Computed properties of K2Ag2TiS4 (C222)

The starting structure is a guess, made by putting other elements into a structure that a learned potential had relaxed, and scaling its cell.

How was it computed?
The geometry is from r2SCAN (our DFT code, 500 eV cutoff) under symmetry constraints. Values from the hybrid HSE06 (our DFT code) and PBEsol (our DFT code) follow a separate relaxation.

Computing times, on virtual CPUs of a shared AMD EPYC server
Method | k-points | One run
r2SCAN (our DFT code) | 5×5×4 | 56 s on 1 CPU
PBEsol (our DFT code) | 5×5×4 | 31 s on 1 CPU
r2SCAN+rVV10 (VASP) | 5×5×4 | not given
HSE06 (our DFT code) | 3×3×3 | 66 s on 1 CPU
HSE12s+SOC (our DFT code) | 3×3×3 | 2.9 min on 4 CPUs
PBEsol+DMFT (w2dynamics) | 6×6×6 | not given
One run is the wall time to compute the 9-atom cell from scratch, at fixed geometry with those k-points, plus any analysis of its bands, orbitals and charges, which differs between methods. Semilocal runs correct the energies, forces and stresses of HSE06 (our DFT code) and HSE12s+SOC (our DFT code) for a coarse k-mesh, and a single run's time leaves them out. DMFT's k-points and times are for primitive cells, which can have fewer atoms, and one run covers its bands and all the iterations of its loop.

The formation energy's elemental references include the S8 molecule. The HSE06 k-mesh is coarse, which can put its gap about 0.05 eV off.

Where are the atoms?
data_K2Ag2TiS4
_symmetry_space_group_name_H-M 'C222'
_symmetry_Int_Tables_number 21
_cell_length_a 5.943
_cell_length_b 12.987
_cell_length_c 5.91
_cell_angle_alpha 90
_cell_angle_beta 90
_cell_angle_gamma 90
loop_
_atom_site_label
_atom_site_fract_x
_atom_site_fract_y
_atom_site_fract_z
S1 0.2165 0.6084 0.2167
K1 0.25 0.25 0.259
Ti1 0 0.5 0
Ag1 0 0 0
Ag2 0 0.5 0.5

What does the calculation predict?
Property | r2SCAN | HSE06 | PBEsol
Band gap (eV) | 1.84 | 2.55 | 1.55
Formation energy (eV/atom) | −1.161 | −1.107 | −1.010
Volume per atom (Å³) | 25.34 | 26.01 | 24.18
Mean static permittivity | 12.1 | n/a | 11.8
Bulk modulus (GPa) | n/a | n/a | 28
Harmonic-mean electron mass (m_e) | n/a | 0.830 | 0.756

In r2SCAN the gap is indirect; the valence edge is mainly S p and Ag d; the conduction edge is mainly Ti d. Dynamical mean-field theory (PBEsol+DMFT in w2dynamics; U = 3.7 eV and J = 0.57 eV on Ti d; a static U of 3 eV on S p) describes the paramagnet at 600 K. Such results depend on U and J, and a gap is typically 0.6 eV off. The paramagnet is an insulator, whose states are 2% Ti d just below the gap and 72% just above. It has a gap of about 1.6 eV and no large unscreened d moment.

What is known of its stability?
At 0 K, r2SCAN finds no imaginary vibration at the zone centre, though HSE06 finds it unstable against strain.